Relaxed surfaces of CsCu15Sn16 (P-3m1)

Miller indices refer to the conventional cell with roughly a = 4.1 Å, c = 43.5 Å. A slab's termination, or an adsorbate's site, needn't be the most stable one. Unless it was free, the lattice is the bulk crystal's, which may come from another functional.

A (0001) slab (2 Cs, 30 Cu and 32 Sn atoms), relaxed in r2SCAN+rVV10:
64
Lattice="4.1122 0 0 0 7.1225 0 0 0 59.8278" pbc="T T F"
Cs 0 0.064 8.383
Sn 2.056 1.248 11.212
Sn 0 4.679 11.164
Cu 2.056 3.562 12.432
Cu 0 7.116 12.364
Sn 0 2.365 13.545
Sn 2.056 5.939 13.505
Cu 2.056 3.57 14.931
Cu 0 7.108 14.9
Sn 2.056 1.179 16.149
Sn 0 4.747 16.156
Cu 2.056 3.558 17.417
Cu 0 7.121 17.407
Sn 0 2.371 18.649
Sn 2.056 5.937 18.651
Cu 0 0.002 19.912
Cu 2.056 3.562 19.912
Sn 2.056 1.187 21.16
Sn 0 4.75 21.16
Cu 0 0.001 22.415
Cu 2.056 3.563 22.413
Sn 0 2.376 23.661
Sn 2.056 5.937 23.661
Cu 0 0 24.916
Cu 2.056 3.56 24.915
Sn 2.056 1.186 26.166
Sn 0 4.746 26.166
Cu 0 0.001 27.415
Cu 2.056 3.562 27.415
Sn 0 2.377 28.662
Sn 2.056 5.938 28.661
Cu 0 0 29.913
Cu 2.056 3.561 29.914
Sn 2.056 1.184 31.166
Sn 0 4.746 31.166
Cu 2.056 3.56 32.413
Cu 0 7.122 32.413
Sn 0 2.376 33.662
Sn 2.056 5.937 33.662
Cu 0 0.001 34.913
Cu 2.056 3.561 34.912
Sn 2.056 1.185 36.167
Sn 0 4.747 36.167
Cu 2.056 3.56 37.412
Cu 0 7.121 37.415
Sn 0 2.374 38.668
Sn 2.056 5.934 38.668
Cu 2.056 3.559 39.916
Cu 0 7.121 39.916
Sn 2.056 1.19 41.179
Sn 0 4.746 41.177
Cu 0 0.003 42.411
Cu 2.056 3.562 42.421
Sn 0 2.382 43.679
Sn 2.056 5.936 43.672
Cu 2.056 3.575 44.928
Cu 0 7.114 44.896
Sn 2.056 1.197 46.283
Sn 0 4.745 46.323
Cu 0 7.122 47.396
Cu 2.056 3.568 47.464
Sn 0 2.313 48.616
Sn 2.056 6.004 48.663
Cs 2.056 3.497 51.445

A (10-10) slab (3 Cs, 45 Cu and 48 Sn atoms), relaxed in r2SCAN+rVV10 with the first 32 atoms held:
96
Lattice="4.1122 0 0 0 43.4478 0 0 0 25.8767" pbc="T T F"
Sn 2.056 3.041 11.751
Sn 2.056 7.986 11.751
Sn 2.056 12.979 11.751
Sn 2.056 17.977 11.751
Sn 2.056 22.971 11.751
Sn 2.056 27.959 11.751
Sn 2.056 32.972 11.751
Sn 2.056 38.076 11.751
Cs 0 0 12.938
Cu 0 4.23 12.938
Cu 0 6.749 12.938
Cu 0 9.241 12.938
Cu 0 11.737 12.938
Cu 0 14.233 12.938
Cu 0 16.732 12.938
Cu 0 19.228 12.938
Cu 0 21.724 12.938
Cu 0 24.22 12.938
Cu 0 26.716 12.938
Cu 0 29.214 12.938
Cu 0 31.711 12.938
Cu 0 34.207 12.938
Cu 0 36.699 12.938
Cu 0 39.218 12.938
Sn 2.056 5.372 14.125
Sn 2.056 10.476 14.125
Sn 2.056 15.489 14.125
Sn 2.056 20.477 14.125
Sn 2.056 25.471 14.125
Sn 2.056 30.469 14.125
Sn 2.056 35.462 14.125
Sn 2.056 40.407 14.125
Sn 0 8.068 8.295
Sn 0 13.005 8.334
Sn 0 17.993 8.333
Sn 0 22.978 8.343
Sn 0 27.985 8.34
Sn 0 38.082 8.339
Sn 0 33.009 8.353
Cs 2.056 42.956 8.381
Cu 2.056 36.715 9.349
Cu 2.056 4.347 9.432
Cu 2.056 6.832 9.384
Cu 2.056 9.272 9.428
Cu 2.056 11.76 9.408
Cu 2.056 14.239 9.421
Cu 2.056 16.743 9.412
Cu 2.056 19.224 9.415
Cu 2.056 21.732 9.414
Cu 2.056 24.219 9.419
Cu 2.056 26.729 9.412
Cu 2.056 29.217 9.425
Cu 2.056 31.728 9.42
Cu 2.056 34.211 9.441
Cu 2.056 39.227 9.44
Sn 0 2.641 9.46
Sn 0 35.521 10.442
Sn 0 5.591 10.469
Sn 0 10.506 10.47
Sn 0 15.495 10.472
Sn 0 20.477 10.46
Sn 0 25.474 10.467
Sn 0 30.466 10.462
Sn 0 40.437 10.514
Sn 0 3.011 15.363
Sn 0 7.927 15.435
Sn 0 12.982 15.415
Sn 0 17.973 15.41
Sn 0 22.971 15.416
Sn 0 27.953 15.404
Sn 0 32.941 15.407
Sn 0 37.857 15.407
Cu 2.056 4.221 16.437
Cu 2.056 9.237 16.436
Cu 2.056 34.176 16.449
Cu 2.056 39.101 16.445
Sn 0 40.806 16.417
Cu 2.056 6.733 16.528
Cu 2.056 11.719 16.456
Cu 2.056 14.231 16.452
Cu 2.056 16.719 16.464
Cu 2.056 19.229 16.458
Cu 2.056 21.716 16.463
Cu 2.056 24.224 16.462
Cu 2.056 26.705 16.465
Cu 2.056 29.209 16.455
Cu 2.056 31.688 16.468
Cu 2.056 36.615 16.493
Cs 2.056 0.491 17.496
Sn 0 5.366 17.538
Sn 0 10.439 17.524
Sn 0 15.463 17.536
Sn 0 20.47 17.534
Sn 0 25.455 17.544
Sn 0 30.443 17.542
Sn 0 35.38 17.582

A (10-12) slab (3 Cs, 45 Cu and 48 Sn atoms), relaxed in r2SCAN+rVV10 with the first 50 atoms held:
96
Lattice="4.1122 0 0 0 44.0278 0 0 0 30.1966" pbc="T T F"
Cu 2.056 25.788 12.391
Sn 2.056 11.848 12.512
Sn 0 19.439 12.554
Cu 0 5.508 12.676
Cu 2.056 28.253 12.796
Cu 0 7.967 13.079
Sn 0 37.19 13.058
Cu 2.056 30.717 13.2
Sn 2.056 16.78 13.321
Sn 0 24.367 13.362
Cu 0 10.43 13.483
Sn 2.056 3.957 13.624
Cu 2.056 33.18 13.603
Cu 0 12.894 13.887
Cu 2.056 35.64 14.007
Sn 2.056 21.708 14.129
Sn 0 29.299 14.17
Cu 0 15.359 14.291
Sn 0 1.465 14.419
Cu 2.056 38.126 14.414
Sn 2.056 8.994 14.45
Cu 0 17.823 14.695
Sn 2.056 26.63 14.936
Sn 0 34.227 14.978
Cu 0 20.286 15.098
Cs 2.056 42.299 15.098
Sn 0 6.344 15.219
Sn 2.056 13.941 15.261
Cu 0 22.748 15.502
Sn 2.056 31.577 15.746
Cu 2.056 2.445 15.783
Sn 0 39.106 15.778
Cu 0 25.212 15.906
Sn 0 11.272 16.026
Sn 2.056 18.863 16.068
Cu 2.056 4.931 16.19
Cu 0 27.677 16.31
Cu 2.056 7.391 16.593
Sn 2.056 36.614 16.572
Cu 0 30.141 16.714
Sn 0 16.204 16.835
Sn 2.056 23.791 16.876
Cu 2.056 9.854 16.997
Sn 0 3.381 17.139
Cu 0 32.604 17.118
Cu 2.056 12.318 17.401
Cu 0 35.064 17.521
Sn 0 21.132 17.643
Sn 2.056 28.723 17.684
Cu 2.056 14.783 17.805
Sn 0 7.527 8.335
Sn 0 12.439 9.141
Cu 2.056 6.112 9.251
Sn 0 4.537 9.581
Cu 2.056 8.579 9.582
Cu 2.056 11.047 9.996
Sn 0 17.369 9.975
Cu 2.056 13.486 10.411
Cs 0 42.345 10.684
Sn 0 9.642 10.818
Cu 2.056 15.956 10.817
Sn 0 22.261 10.804
Cu 2.056 4.301 11.111
Cu 2.056 18.41 11.246
Sn 0 14.534 11.645
Cu 2.056 20.858 11.647
Sn 0 27.192 11.585
Sn 2.056 1.482 11.699
Sn 2.056 6.961 11.707
Cu 0 3.088 11.992
Cu 2.056 23.328 12.052
Sn 2.056 39.194 12.094
Sn 0 32.129 12.395
Sn 0 8.442 17.802
Sn 2.056 1.377 18.102
Cu 2.056 17.243 18.145
Cu 0 37.483 18.205
Cu 2.056 19.713 18.549
Sn 2.056 33.61 18.489
Sn 2.056 39.089 18.498
Sn 0 13.379 18.611
Sn 0 26.038 18.552
Cu 2.056 22.161 18.95
Cu 2.056 36.27 19.086
Sn 0 18.31 19.393
Cu 2.056 24.615 19.38
Sn 0 30.929 19.378
Cs 0 42.253 19.512
Cu 2.056 27.085 19.786
Sn 0 23.202 20.221
Cu 2.056 29.524 20.201
Cu 2.056 31.992 20.615
Sn 0 36.034 20.615
Cu 2.056 34.459 20.945
Sn 0 28.132 21.055
Sn 0 33.044 21.862

A (10-12) slab (5 Cs, 75 Cu and 80 Sn atoms), relaxed in r2SCAN+rVV10 with the first 50 atoms held:
160
Lattice="4.1122 0 0 0 44.0278 0 0 0 37.2253" pbc="T T F"
Cu 0 25.212 15.906
Sn 0 11.272 16.026
Sn 2.056 18.863 16.068
Cu 2.056 4.931 16.19
Cu 0 27.677 16.31
Cu 2.056 7.391 16.593
Sn 2.056 36.614 16.572
Cu 0 30.141 16.714
Sn 0 16.204 16.835
Sn 2.056 23.791 16.876
Cu 2.056 9.854 16.997
Sn 0 3.381 17.139
Cu 0 32.604 17.118
Cu 2.056 12.318 17.401
Cu 0 35.064 17.521
Sn 0 21.132 17.643
Sn 2.056 28.723 17.684
Cu 2.056 14.783 17.805
Sn 2.056 0.889 17.933
Cu 0 37.549 17.928
Sn 0 8.418 17.964
Cu 2.056 17.246 18.209
Sn 0 26.054 18.45
Sn 2.056 33.651 18.492
Cu 2.056 19.709 18.613
Cs 0 41.723 18.613
Sn 2.056 5.768 18.733
Sn 0 13.364 18.775
Cu 2.056 22.172 19.016
Cu 0 1.869 19.297
Sn 0 31.001 19.261
Sn 2.056 38.53 19.292
Cu 2.056 24.635 19.42
Sn 2.056 10.696 19.541
Sn 0 18.287 19.582
Cu 0 4.355 19.704
Cu 2.056 27.101 19.824
Cu 0 6.815 20.108
Sn 0 36.038 20.087
Cu 2.056 29.565 20.228
Sn 2.056 15.628 20.349
Sn 0 23.215 20.39
Cu 0 9.278 20.511
Cu 2.056 32.028 20.632
Sn 2.056 2.805 20.653
Cu 0 11.742 20.915
Cu 2.056 34.487 21.035
Sn 2.056 20.556 21.157
Sn 0 28.147 21.199
Cu 0 14.207 21.319
Sn 0 7.568 8.34
Sn 0 12.527 9.112
Cu 2.056 6.147 9.282
Sn 0 4.551 9.64
Cu 2.056 8.632 9.594
Sn 0 17.386 9.941
Cu 2.056 11.115 9.983
Cu 2.056 13.527 10.436
Cs 0 42.505 10.707
Sn 0 9.728 10.793
Cu 2.056 15.986 10.826
Sn 0 22.292 10.757
Cu 2.056 4.396 11.215
Cu 2.056 18.414 11.246
Sn 2.056 1.59 11.588
Cu 2.056 20.886 11.645
Sn 0 27.202 11.556
Sn 2.056 7.047 11.719
Sn 0 14.586 11.65
Cu 0 3.175 12.061
Cu 2.056 23.323 12.051
Sn 0 32.139 12.353
Sn 2.056 39.495 12.428
Sn 2.056 11.885 12.549
Sn 0 19.484 12.455
Cu 2.056 25.796 12.45
Cu 0 5.559 12.568
Cu 2.056 28.231 12.856
Sn 0 37.234 12.982
Cu 0 8.027 13.076
Sn 0 24.397 13.259
Cu 2.056 30.705 13.262
Cu 0 10.449 13.441
Sn 2.056 16.789 13.371
Cu 2.056 33.144 13.649
Sn 2.056 4.02 13.751
Cu 0 12.931 13.883
Cu 2.056 35.605 14
Sn 0 1.422 14.117
Sn 0 29.305 14.07
Sn 2.056 21.714 14.181
Cu 0 15.359 14.284
Sn 2.056 9.057 14.479
Cu 2.056 38.041 14.478
Cu 0 17.852 14.691
Sn 0 34.207 14.883
Sn 2.056 26.632 14.987
Cs 2.056 42.421 14.957
Cu 0 20.282 15.089
Sn 0 6.355 15.177
Sn 2.056 13.943 15.275
Cu 0 22.775 15.499
Sn 0 39.146 15.62
Cu 2.056 2.379 15.741
Sn 2.056 31.577 15.791
Sn 2.056 7.841 21.434
Cu 2.056 37.04 21.484
Sn 0 0.273 21.606
Cu 0 16.644 21.726
Sn 2.056 25.476 21.951
Sn 0 33.064 22.048
Cu 0 19.137 22.136
Sn 2.056 12.787 22.238
Sn 0 5.212 22.343
Cs 2.056 41.025 22.269
Cu 0 21.567 22.535
Cu 2.056 1.377 22.747
Sn 2.056 30.362 22.746
Cu 0 24.06 22.941
Sn 2.056 17.705 23.044
Sn 0 37.997 23.108
Cu 2.056 3.814 23.226
Sn 0 10.114 23.156
Cu 0 26.487 23.342
Sn 2.056 35.398 23.475
Cu 2.056 6.275 23.577
Cu 0 28.97 23.784
Sn 2.056 22.63 23.854
Cu 2.056 8.714 23.963
Sn 0 15.022 23.966
Cu 0 31.392 24.149
Sn 0 2.185 24.243
Cu 2.056 11.188 24.369
Sn 2.056 27.533 24.676
Cu 0 33.86 24.657
Cu 2.056 13.622 24.775
Sn 0 19.935 24.77
Sn 2.056 43.951 24.798
Sn 0 7.28 24.872
Cu 2.056 16.096 25.174
Cu 0 36.244 25.164
Sn 2.056 32.372 25.506
Cu 2.056 18.533 25.581
Sn 0 24.833 25.575
Sn 2.056 37.829 25.638
Sn 0 12.217 25.669
Cu 2.056 21.005 25.979
Cu 2.056 35.023 26.01
Cu 2.056 23.433 26.399
Sn 0 29.691 26.433
Sn 0 17.127 26.468
Cs 0 40.941 26.518
Cu 2.056 25.892 26.789
Cu 2.056 28.304 27.243
Sn 0 22.033 27.285
Cu 2.056 30.787 27.631
Sn 0 34.868 27.585
Cu 2.056 33.272 27.943
Sn 0 26.892 28.113
Sn 0 31.851 28.886

A (11-22) slab (5 Cs, 75 Cu and 80 Sn atoms), relaxed in r2SCAN+rVV10 with the first 66 atoms held:
160
Lattice="7.1225 0 0 0 43.642 0 0 0 28.0885" pbc="T T F"
Cu 0 21.24 11.997
Cs 3.561 43.061 11.997
Sn 4.748 22.481 12.115
Cu 0 23.724 12.232
Sn 1.187 2.447 12.284
Cu 3.561 3.629 12.396
Sn 2.374 24.97 12.35
Sn 5.935 4.767 12.503
Cu 0 26.209 12.468
Cu 3.561 6.137 12.633
Sn 4.748 27.447 12.585
Sn 1.187 7.369 12.75
Cu 0 28.697 12.703
Sn 2.374 29.946 12.821
Cu 3.561 8.619 12.868
Cu 0 31.182 12.938
Sn 5.935 9.848 12.984
Cu 3.561 11.104 13.103
Sn 4.748 32.438 13.057
Sn 1.187 12.34 13.22
Cu 0 33.667 13.174
Cu 3.561 13.589 13.338
Sn 2.374 34.917 13.292
Cu 0 36.148 13.408
Sn 5.935 14.839 13.457
Sn 4.748 37.519 13.538
Cu 3.561 16.076 13.574
Cu 0 38.656 13.646
Sn 1.187 17.316 13.691
Cu 3.561 18.561 13.809
Sn 2.374 39.839 13.758
Sn 5.935 19.805 13.927
Cu 3.561 21.046 14.044
Cs 0 42.867 14.044
Sn 1.187 22.287 14.162
Sn 4.748 2.253 14.331
Cu 3.561 23.531 14.279
Cu 0 3.436 14.443
Sn 5.935 24.776 14.397
Cu 3.561 26.016 14.515
Sn 2.374 4.573 14.55
Sn 1.187 27.253 14.632
Cu 0 5.944 14.68
Sn 4.748 7.175 14.797
Cu 3.561 28.503 14.75
Cu 0 8.425 14.915
Sn 5.935 29.752 14.868
Sn 2.374 9.654 15.031
Cu 3.561 30.988 14.985
Sn 1.187 32.244 15.104
Cu 0 10.91 15.15
Cu 3.561 33.473 15.22
Sn 4.748 12.146 15.267
Sn 5.935 34.723 15.339
Cu 0 13.395 15.385
Sn 2.374 14.645 15.504
Cu 3.561 35.955 15.455
Cu 0 15.883 15.621
Sn 1.187 37.325 15.585
Sn 4.748 17.122 15.738
Cu 3.561 38.463 15.693
Sn 5.935 39.646 15.805
Cu 0 18.368 15.856
Sn 2.374 19.611 15.974
Cu 0 20.852 16.091
Cs 3.561 42.673 16.091
Sn 1.145 5.236 7.762
Cs 0.943 1.239 8.331
Cu 3.301 4.051 8.507
Sn 1.155 8.236 8.525
Sn 5.526 5.244 8.57
Cu 3.277 6.624 8.715
Cu 3.569 9.091 8.91
Sn 5.896 10.302 8.892
Cu 3.528 11.531 9.146
Sn 1.197 12.791 9.155
Cu 3.566 13.993 9.37
Sn 5.918 15.239 9.388
Cu 3.56 16.459 9.606
Sn 1.213 17.713 9.625
Cu 3.559 18.939 9.833
Sn 5.898 20.192 9.867
Sn 4.725 2.588 10.143
Cu 3.547 21.421 10.059
Sn 1.214 22.683 10.099
Cu 7.01 3.895 10.315
Cu 3.567 23.908 10.281
Sn 5.91 25.164 10.33
Cu 0.037 6.408 10.433
Cu 3.564 26.395 10.512
Sn 1.22 27.634 10.574
Sn 2.234 4.952 10.686
Sn 4.783 7.586 10.651
Cu 7.104 8.83 10.847
Cu 3.566 28.882 10.752
Sn 5.913 30.149 10.804
Sn 2.305 10.096 10.979
Cu 7.101 11.306 11.046
Cu 3.551 31.367 10.986
Sn 1.19 32.599 11.008
Sn 4.794 12.568 11.183
Cu 3.546 33.843 11.213
Cu 7.116 13.791 11.312
Sn 5.903 35.075 11.279
Sn 2.313 15.034 11.41
Cu 3.548 36.329 11.449
Cu 0 16.278 11.537
Sn 1.122 37.649 11.474
Sn 4.807 17.524 11.639
Cu 3.482 38.772 11.632
Sn 5.891 39.658 11.558
Cu 7.121 18.76 11.771
Sn 2.315 19.995 11.871
Sn 4.807 22.097 16.217
Cu 0.002 23.332 16.318
Sn 2.316 24.568 16.45
Sn 1.231 2.434 16.531
Cu 3.641 3.321 16.456
Sn 6.001 4.443 16.614
Cu 3.574 5.763 16.639
Cu 0 25.814 16.551
Sn 4.81 27.059 16.679
Sn 1.219 7.017 16.809
Cu 0.006 28.301 16.777
Cu 3.577 8.249 16.876
Sn 2.329 29.525 16.906
Cu 0.021 30.786 17.043
Sn 5.933 9.493 17.081
Cu 3.572 10.726 17.102
Sn 4.818 31.996 17.11
Cu 0.019 33.262 17.242
Sn 1.21 11.944 17.285
Cu 3.557 13.21 17.336
Sn 2.339 34.506 17.437
Sn 4.889 37.14 17.402
Sn 5.903 14.458 17.515
Cu 3.559 15.697 17.577
Cu 7.086 35.684 17.656
Sn 1.213 16.928 17.759
Cu 3.555 18.184 17.807
Cu 0.112 38.197 17.774
Sn 2.397 39.504 17.946
Sn 5.909 19.409 17.99
Cu 3.576 20.672 18.03
Sn 1.225 21.9 18.221
Cu 3.564 23.153 18.256
Sn 5.91 24.379 18.463
Cu 3.562 25.633 18.483
Sn 1.204 26.853 18.7
Cu 3.557 28.099 18.719
Sn 5.925 29.301 18.933
Cu 3.595 30.561 18.942
Sn 1.226 31.79 19.197
Cu 3.553 33.001 19.178
Cu 3.846 35.468 19.374
Sn 1.596 36.848 19.518
Sn 5.968 33.856 19.563
Cu 3.821 38.041 19.582
Cs 6.18 40.853 19.758
Sn 5.977 36.856 20.326

A (10-11) slab (5 Cs, 75 Cu and 80 Sn atoms), relaxed in r2SCAN+rVV10 with the first 39 atoms held:
160
Lattice="4.1122 0 0 2.0561 43.5935 0 0 0 35.9961" pbc="T T F"
Sn 2.056 24.707 15.938
Cu 4.112 38.505 15.878
Sn 4.112 12.16 16.101
Cs 4.112 42.721 16.223
Sn 2.056 29.688 16.346
Sn 4.112 17.141 16.509
Cu 2.056 3.343 16.569
Cu 2.056 5.853 16.775
Sn 2.056 34.665 16.754
Sn 4.112 22.118 16.917
Cu 2.056 8.337 16.978
Cu 2.056 10.825 17.182
Sn 2.056 39.593 17.158
Sn 4.112 27.09 17.324
Cu 2.056 13.313 17.386
Cu 2.056 15.803 17.59
Sn 4.112 32.086 17.734
Sn 4.112 4.384 17.845
Cu 2.056 18.291 17.794
Cu 2.056 20.779 17.998
Cu 2.056 23.266 18.202
Sn 4.112 37.173 18.151
Sn 4.112 9.471 18.262
Cu 2.056 25.754 18.406
Cu 2.056 28.244 18.61
Sn 4.112 14.467 18.672
Sn 2.056 1.964 18.838
Cu 2.056 30.732 18.814
Cu 2.056 33.22 19.018
Sn 4.112 19.439 19.079
Sn 2.056 6.892 19.242
Cu 2.056 35.704 19.221
Cu 2.056 38.214 19.427
Sn 4.112 24.416 19.487
Sn 2.056 11.869 19.65
Cs 2.056 42.43 19.773
Sn 4.112 29.397 19.896
Cu 4.112 3.052 20.118
Sn 2.056 16.85 20.058
Cs 2.056 4.229 7.302
Sn 4.111 7.82 8.541
Sn 4.112 12.826 9.124
Sn 4.111 17.742 9.559
Cu 2.056 6.615 9.796
Cu 2.056 9.013 9.859
Sn 4.111 22.704 9.959
Cu 2.056 11.492 10.115
Sn 4.112 2.314 10.251
Sn 4.112 5.181 10.298
Cu 2.055 13.934 10.355
Sn 4.112 27.664 10.371
Cu 2.055 16.42 10.561
Cu 2.055 18.879 10.766
Sn 4.111 32.644 10.771
Sn 4.112 10.153 10.997
Cu 2.055 21.375 10.959
Cu 2.055 23.838 11.166
Sn 4.111 37.686 11.17
Cu 2.055 26.338 11.372
Cs 2.056 42.25 11.364
Sn 4.111 15.085 11.489
Cu 2.056 28.801 11.572
Cu 2.056 4.904 11.849
Cu 2.055 31.299 11.781
Sn 4.111 20.043 11.879
Cu 2.055 33.758 11.976
Sn 2.056 7.643 12.184
Cu 2.055 36.265 12.15
Sn 4.111 25.006 12.284
Cu 2.055 38.719 12.396
Sn 2.056 1.89 12.478
Sn 2.055 12.476 12.6
Cu 4.112 3.636 12.748
Sn 4.112 29.97 12.689
Sn 2.056 17.44 13.022
Cu 4.112 6.118 13.103
Sn 4.111 34.971 13.062
Cu 4.112 8.66 13.41
Sn 2.056 22.411 13.418
Cu 4.112 11.112 13.612
Sn 4.111 39.853 13.584
Cu 4.111 13.631 13.839
Sn 2.056 27.38 13.83
Cu 4.112 16.091 14.04
Cu 4.112 18.61 14.248
Sn 2.056 32.361 14.228
Sn 2.056 4.656 14.378
Cu 4.112 21.058 14.442
Cu 4.112 23.572 14.646
Sn 2.056 9.782 14.733
Sn 2.056 37.441 14.672
Cu 4.112 26.027 14.849
Sn 2.055 14.755 15.137
Cu 4.112 28.552 15.058
Sn 4.113 2.245 15.219
Cu 4.112 31.01 15.253
Cu 4.112 33.523 15.446
Sn 2.056 19.735 15.55
Sn 4.112 7.18 15.645
Cu 4.112 35.964 15.664
Cu 4.112 5.595 20.336
Sn 2.057 21.822 20.446
Sn 4.112 34.376 20.355
Cu 4.112 8.036 20.551
Cu 4.112 10.55 20.741
Sn 4.112 39.325 20.751
Cu 4.112 13.005 20.94
Sn 2.057 26.798 20.856
Cu 4.112 15.529 21.146
Sn 2.056 4.116 21.323
Cu 4.112 17.984 21.35
Sn 2.057 31.783 21.258
Cu 4.112 20.499 21.554
Sn 2.056 36.897 21.634
Cu 4.113 22.947 21.748
Sn 2.056 9.199 21.766
Cu 4.113 25.467 21.956
Sn 2.056 14.177 22.171
Cu 4.113 27.925 22.153
Sn 4.112 1.704 22.414
Cu 4.113 30.455 22.38
Sn 2.056 19.146 22.577
Cu 4.112 32.916 22.59
Sn 4.113 6.599 22.934
Cu 4.112 35.459 22.909
Sn 2.057 24.115 22.973
Cu 4.112 37.911 23.205
Sn 4.113 11.59 23.309
Sn 2.057 29.079 23.392
Sn 2.057 39.678 23.422
Cu 2.056 2.844 23.599
Sn 4.113 16.549 23.71
Cu 2.057 5.299 23.836
Sn 2.056 33.988 23.837
Cu 2.057 7.805 24.024
Sn 4.113 21.514 24.117
Cu 2.057 10.262 24.216
Cu 2.056 36.711 24.213
Cu 2.057 12.758 24.429
Sn 4.113 26.471 24.507
Cu 2.057 15.22 24.626
Cs 4.11 42.94 24.715
Sn 4.113 3.882 24.818
Cu 2.057 17.718 24.829
Cu 2.057 20.18 25.035
Sn 4.113 31.392 24.956
Sn 4.113 8.921 25.231
Cu 2.057 22.678 25.231
Cu 2.057 25.138 25.431
Sn 4.113 13.895 25.632
Cu 2.057 27.623 25.64
Sn 4.113 39.253 25.637
Cu 2.057 30.067 25.869
Sn 4.113 36.446 25.859
Sn 4.113 18.853 26.036
Cu 2.057 32.545 26.081
Cu 2.057 34.972 26.241
Sn 4.113 23.821 26.436
Sn 4.113 28.742 26.862
Sn 4.113 33.639 27.367

A (10-13) slab (3 Cs, 45 Cu and 48 Sn atoms), relaxed in r2SCAN+rVV10 with the first 47 atoms held:
96
Lattice="4.1122 0 0 2.0561 44.7421 0 0 0 29.7772" pbc="T T F"
Sn 2.056 29.304 12.406
Cu 4.112 4.853 12.506
Cu 2.056 20.245 12.623
Cu 4.112 35.638 12.741
Sn 2.056 11.186 12.841
Sn 4.112 26.583 12.959
Cu 4.112 7.273 13.101
Cu 2.056 22.669 13.219
Sn 2.056 3.232 13.33
Cu 4.112 38.084 13.342
Sn 4.112 18.751 13.478
Sn 2.056 34.153 13.598
Cu 4.112 9.697 13.697
Cu 2.056 25.093 13.815
Sn 4.112 0.686 13.926
Sn 2.056 16.04 14.034
Sn 4.112 31.451 14.156
Cu 4.112 12.121 14.293
Cu 2.056 27.519 14.412
Cs 4.112 42.191 14.352
Sn 2.056 8.189 14.548
Sn 4.112 23.6 14.671
Sn 2.056 38.954 14.779
Cu 4.112 14.547 14.89
Cu 2.056 29.943 15.008
Sn 4.112 5.487 15.106
Sn 2.056 20.889 15.226
Cu 2.056 1.556 15.362
Sn 4.112 36.408 15.375
Cu 4.112 16.971 15.486
Cu 2.056 32.367 15.604
Sn 2.056 13.057 15.745
Sn 4.112 28.454 15.864
Cu 2.056 4.002 15.964
Cu 4.112 19.395 16.082
Cu 2.056 34.787 16.199
Sn 4.112 10.336 16.299
Sn 2.056 25.733 16.418
Cu 2.056 6.423 16.559
Cu 4.112 21.818 16.677
Sn 4.112 2.382 16.788
Cu 2.056 37.233 16.801
Sn 2.056 17.901 16.937
Sn 4.112 33.303 17.057
Cu 2.056 8.846 17.155
Cu 4.112 24.242 17.273
Sn 4.112 44.577 17.384
Sn 4.111 7.184 8.338
Cu 2.054 5.716 9.138
Sn 4.11 4.112 9.332
Sn 4.112 12.031 9.522
Cu 2.055 8.154 9.654
Cs 2.055 42.558 9.975
Cu 2.055 10.577 10.279
Sn 4.112 16.874 10.744
Cu 2.054 3.774 10.845
Cu 2.055 12.981 10.869
Sn 2.056 32.266 10.916
Sn 4.111 9.104 10.979
Sn 4.111 39.336 11.089
Sn 2.055 0.886 11.294
Cu 2.056 15.406 11.476
Cu 4.111 2.502 11.617
Sn 2.056 6.382 11.654
Cu 4.112 30.753 11.665
Sn 2.056 37.29 11.824
Sn 4.112 21.702 11.933
Cu 2.056 17.822 12.089
Sn 4.112 13.926 12.186
Cu 4.112 33.223 12.223
Sn 4.112 38.76 17.449
Sn 4.112 15.162 17.592
Cu 2.056 11.276 17.681
Sn 2.055 30.604 17.705
Sn 4.112 7.38 17.843
Cu 4.112 26.685 17.914
Cu 4.112 36 17.874
Sn 2.056 22.734 18.09
Cu 2.056 13.693 18.304
Cu 4.111 29.111 18.447
Sn 4.112 20.001 18.779
Cu 2.056 16.122 18.906
Sn 4.112 12.21 19.029
Cs 2.056 41.624 18.954
Cu 4.112 31.529 19.051
Sn 2.056 35.511 19.286
Sn 2.055 27.812 19.411
Cu 2.056 18.527 19.494
Cu 4.112 33.962 19.57
Sn 4.112 24.819 19.876
Cu 2.056 20.953 20.089
Sn 4.112 17.068 20.26
Sn 2.056 32.481 20.386
Cu 2.056 23.37 20.652
Cu 2.056 25.825 20.967
Sn 4.112 21.929 21.405
